Relaxed surfaces of SnGe9 (P2/c)

Miller indices refer to the conventional cell with roughly a = 9.1 Å, b = 5.7 Å, c = 9.1 Å, beta = 90.1°. A slab's termination, or an adsorbate's site, needn't be the most stable one. Unless it was free, the lattice is the bulk crystal's, which may come from another functional.

A (100) slab (72 Ge and 8 Sn atoms), relaxed in r2SCAN+rVV10:
80
Lattice="9.0769 0 0 0 11.4952 0 0 0 32.4521" pbc="T T F"
Sn 2.191 1.487 7.712
Sn 6.73 4.261 7.712
Ge 3.525 7.297 7.93
Ge 8.063 9.946 7.93
Ge 4.794 2.238 8.19
Ge 0.255 3.51 8.19
Ge 6.383 0.395 8.999
Ge 1.845 5.353 8.999
Ge 5.754 6.49 8.991
Ge 1.216 10.753 8.991
Ge 7.688 8.054 9.719
Ge 3.149 9.189 9.719
Ge 7.857 2.251 9.968
Ge 3.319 3.497 9.968
Ge 0.441 6.551 10.674
Ge 4.98 10.691 10.674
Ge 0.543 0.72 10.867
Ge 5.081 5.027 10.867
Ge 2.214 7.956 11.671
Ge 6.753 9.286 11.671
Ge 2.326 2.125 11.768
Ge 6.865 3.623 11.768
Ge 4.145 0.633 12.508
Ge 8.684 5.115 12.508
Ge 4.034 6.474 12.565
Ge 8.572 10.768 12.565
Ge 5.911 2.089 13.448
Ge 1.372 3.658 13.448
Ge 5.874 7.857 13.46
Ge 1.335 9.386 13.46
Ge 7.757 0.769 14.336
Ge 3.218 4.979 14.336
Ge 7.773 6.551 14.286
Ge 3.234 10.692 14.286
Ge 0.421 2.247 15.228
Ge 4.96 3.501 15.228
Ge 0.405 8.007 15.266
Ge 4.944 9.236 15.266
Sn 2.285 0.698 16.192
Sn 6.824 5.049 16.192
Sn 2.246 6.446 16.26
Sn 6.785 10.797 16.26
Ge 4.126 2.259 17.187
Ge 8.665 3.488 17.187
Ge 4.11 7.995 17.224
Ge 8.649 9.248 17.224
Ge 5.852 6.516 18.116
Ge 1.313 10.727 18.116
Ge 5.836 0.803 18.166
Ge 1.297 4.944 18.166
Ge 7.735 2.109 18.992
Ge 3.196 3.638 18.992
Ge 7.698 7.837 19.004
Ge 3.159 9.406 19.004
Ge 0.498 0.727 19.887
Ge 5.036 5.021 19.887
Ge 0.386 6.38 19.944
Ge 4.925 10.862 19.944
Ge 2.205 7.872 20.684
Ge 6.744 9.37 20.684
Ge 2.317 2.209 20.781
Ge 6.856 3.539 20.781
Ge 3.989 6.468 21.585
Ge 8.527 10.775 21.585
Ge 4.091 0.804 21.779
Ge 8.629 4.944 21.779
Ge 5.751 7.998 22.484
Ge 1.213 9.244 22.484
Ge 5.921 2.306 22.733
Ge 1.382 3.442 22.733
Ge 7.854 0.743 23.461
Ge 3.316 5.005 23.461
Ge 7.225 6.143 23.453
Ge 2.687 11.1 23.453
Ge 8.815 7.985 24.262
Ge 4.276 9.258 24.262
Ge 1.007 1.55 24.522
Ge 5.545 4.198 24.522
Sn 2.34 7.234 24.74
Sn 6.879 10.009 24.74

A (100) slab (36 Ge and 4 Sn atoms), relaxed in r2SCAN+rVV10 with the first 20 atoms held:
40
Lattice="5.7476 0 0 0 9.0769 0 0 0 31.4868" pbc="T T F"
Ge 5.049 4.095 11.614
Ge 0.699 8.633 11.614
Ge 2.148 1.356 12.477
Ge 3.599 5.894 12.477
Ge 0.81 3.217 13.339
Ge 4.938 7.755 13.339
Ge 3.514 0.422 14.295
Ge 2.234 4.96 14.295
Sn 5.08 2.269 15.261
Sn 0.668 6.808 15.261
Ge 3.514 4.117 16.226
Ge 2.234 8.655 16.226
Ge 0.81 1.321 17.183
Ge 4.938 5.86 17.183
Ge 2.148 3.182 18.044
Ge 3.599 7.721 18.044
Ge 5.049 0.444 18.907
Ge 0.699 4.982 18.907
Ge 3.636 2.268 19.804
Ge 2.111 6.806 19.804
Ge 4.535 3.946 7.806
Ge 1.213 8.484 7.806
Ge 0.438 1.824 7.871
Ge 5.31 6.363 7.871
Ge 2.298 3.262 8.865
Ge 3.45 7.801 8.865
Ge 5.056 0.458 9.767
Ge 0.691 4.997 9.767
Ge 3.623 2.279 10.733
Ge 2.125 6.817 10.733
Ge 5.069 4.069 20.693
Ge 0.678 8.607 20.693
Ge 2.119 1.325 21.571
Ge 3.629 5.864 21.571
Ge 0.646 3.126 22.541
Ge 5.101 7.664 22.541
Ge 3.332 0.139 23.4
Ge 2.415 4.677 23.4
Sn 4.275 2.631 24.245
Sn 1.473 7.169 24.245

A (11-2) slab (72 Ge and 8 Sn atoms), relaxed in r2SCAN+rVV10:
80
Lattice="10.7513 0 0 4.6089 13.2966 0 0 0 25.1806" pbc="T T F"
Ge 4.143 2.725 6.733
Ge 6.811 9.532 6.698
Ge 13.455 10.866 6.663
Ge 11.206 4.175 6.835
Ge 7.424 5.597 6.792
Ge 5.172 4.841 7.6
Sn 8.167 1.634 7.712
Ge 3.608 6.659 7.745
Ge 1.28 0.263 7.781
Ge 10.414 8.111 7.775
Ge 9.64 12.125 7.792
Sn 4.417 9.164 7.851
Ge 11.345 10.378 7.918
Ge 5.591 1.178 8.037
Ge 1.995 2.601 8.037
Ge 8.996 4.089 7.98
Ge 7.982 7.743 7.992
Ge 14.318 12.829 7.97
Ge 11.958 6.204 8.086
Ge 7.288 11.563 8.068
Sn 4.902 5.22 10.315
Ge 11.113 10.284 10.433
Ge 5.665 1.18 10.537
Ge 1.91 2.43 10.533
Ge 8.857 3.783 10.471
Ge 8.05 7.765 10.489
Ge 4.248 9.176 10.496
Ge 14.353 13.12 10.479
Ge 11.844 6.364 10.577
Ge 7.317 11.729 10.584
Ge 12.708 8.587 11.22
Ge 10.386 2.04 11.325
Ge 6.565 3.36 11.274
Ge 5.764 7.459 11.349
Ge 8.845 9.923 11.32
Sn 11.926 12.61 11.346
Ge 3.402 0.667 11.382
Ge 2.607 4.614 11.438
Ge 9.542 6.008 11.383
Ge 5.008 11.329 11.401
Ge 6.602 3.386 13.743
Ge 3.445 0.541 13.831
Ge 10.419 1.992 13.798
Ge 5.807 7.333 13.798
Sn 12.643 8.687 13.835
Ge 8.81 9.968 13.779
Ge 2.645 4.641 13.907
Ge 9.575 5.961 13.855
Ge 4.974 11.373 13.861
Ge 11.862 12.71 13.961
Ge 8.117 1.637 14.603
Ge 7.299 5.57 14.648
Ge 3.545 6.82 14.643
Ge 6.501 9.568 14.597
Ge 1.159 0.236 14.691
Ge 11.103 4.218 14.71
Ge 10.217 8.177 14.701
Ge 13.457 11.013 14.747
Ge 9.57 12.121 14.684
Sn 4.308 2.78 14.865
Ge 8.003 1.796 17.094
Ge 7.214 5.4 17.143
Ge 3.618 6.822 17.143
Ge 6.53 9.734 17.113
Ge 1.227 0.257 17.188
Ge 10.964 3.912 17.201
Ge 10.252 8.468 17.21
Ge 13.225 10.919 17.263
Sn 9.401 12.133 17.33
Ge 5.602 1.341 17.435
Ge 7.93 7.737 17.4
Ge 4.179 9.172 17.388
Ge 14.155 13.186 17.406
Sn 11.794 6.367 17.469
Ge 4.037 3.159 17.581
Ge 8.754 3.826 18.346
Ge 1.785 2.403 18.389
Ge 5.067 5.275 18.448
Ge 11.114 10.431 18.518
Ge 7.008 11.765 18.482

A (011) slab (54 Ge and 6 Sn atoms), relaxed in r2SCAN+rVV10 with the first 24 atoms held:
60
Lattice="9.086 0 0 0.0034 10.7436 0 0 0 28.8104" pbc="T T F"
Sn 0.001 4.635 11.661
Ge 4.546 9.956 11.741
Ge 0.965 2.236 11.996
Ge 5.442 7.659 11.959
Ge 8.121 0.839 12.626
Ge 3.648 6.159 12.664
Ge 4.544 3.863 12.881
Sn 0.003 9.184 12.961
Ge 2.784 2.294 13.649
Ge 7.166 7.593 13.703
Ge 3.65 10.742 13.91
Ge 8.122 5.358 13.973
Ge 6.304 3.839 14.627
Ge 1.925 9.193 14.716
Ge 7.165 1.55 14.762
Ge 2.786 6.905 14.851
Ge 0.967 5.385 15.505
Ge 5.44 0.002 15.568
Ge 1.923 3.151 15.776
Ge 6.305 8.449 15.829
Sn 0.001 1.56 16.517
Ge 4.546 6.881 16.597
Ge 5.442 4.584 16.814
Ge 0.969 9.904 16.852
Ge 0.507 6.236 7.347
Ge 4.335 9.647 7.785
Ge 8.522 4.159 8.198
Sn 8.632 1.479 8.447
Ge 4.318 7.312 8.541
Ge 3.623 3.061 8.588
Ge 6.822 10.174 8.699
Ge 2.597 5.46 8.751
Ge 8.338 8.064 8.927
Ge 1.912 1.594 9.775
Ge 6.371 6.857 9.834
Ge 2.881 10.004 9.91
Ge 6.982 4.516 10.014
Ge 5.173 2.986 10.62
Ge 1 8.518 10.625
Ge 6.338 0.759 10.907
Ge 1.913 6.294 10.961
Ge 8.125 8.491 17.466
Ge 3.611 3.125 17.591
Ge 4.579 0.793 17.71
Sn 0.061 6.128 17.825
Ge 2.825 10.006 18.439
Ge 7.165 4.564 18.586
Ge 3.665 7.696 18.764
Ge 7.959 2.231 18.896
Ge 6.201 0.587 19.576
Ge 2.522 4.094 19.796
Ge 1.756 6.51 19.784
Ge 7.445 9.116 19.764
Ge 1.063 2.116 19.933
Ge 5.753 7.295 19.987
Ge 2.281 0.15 20.692
Ge 4.642 3.432 20.744
Ge 6.497 5.138 20.97
Ge 4.627 1.116 21.498
Sn 0.589 8.643 21.456

A (010) slab (36 Ge and 4 Sn atoms), relaxed in r2SCAN+rVV10:
40
Lattice="9.0769 0 0 -0.0034 9.086 0 0 0 24.4396" pbc="T T F"
Sn 2.269 0 6.752
Ge 0.245 4.242 7.067
Ge 4.291 4.844 7.067
Ge 5.451 2.771 7.841
Ge 8.161 6.315 7.841
Ge 3.946 0.969 8.618
Ge 7.807 2.933 8.567
Ge 2.268 4.543 8.58
Ge 5.805 6.153 8.567
Ge 0.589 8.117 8.618
Ge 8.672 0.98 9.85
Ge 4.94 8.106 9.85
Ge 3.04 2.767 10.121
Ge 1.495 6.319 10.121
Ge 6.806 4.543 10.216
Sn 6.808 0 11.405
Ge 1.243 1.841 11.474
Ge 4.915 3.625 11.521
Ge 8.697 5.461 11.521
Ge 3.292 7.245 11.474
Ge 0.376 3.625 12.919
Ge 4.159 5.461 12.919
Sn 2.269 0 13.034
Ge 5.781 1.841 12.965
Ge 7.831 7.245 12.965
Ge 2.268 4.543 14.223
Ge 7.578 2.767 14.319
Ge 6.033 6.319 14.319
Ge 4.133 0.98 14.589
Ge 0.402 8.106 14.589
Ge 8.485 0.969 15.822
Ge 5.127 8.117 15.822
Ge 3.269 2.933 15.873
Ge 6.806 4.543 15.859
Ge 1.266 6.153 15.873
Ge 0.912 2.771 16.598
Ge 3.623 6.315 16.598
Ge 4.783 4.242 17.373
Ge 8.829 4.844 17.373
Sn 6.808 0 17.687
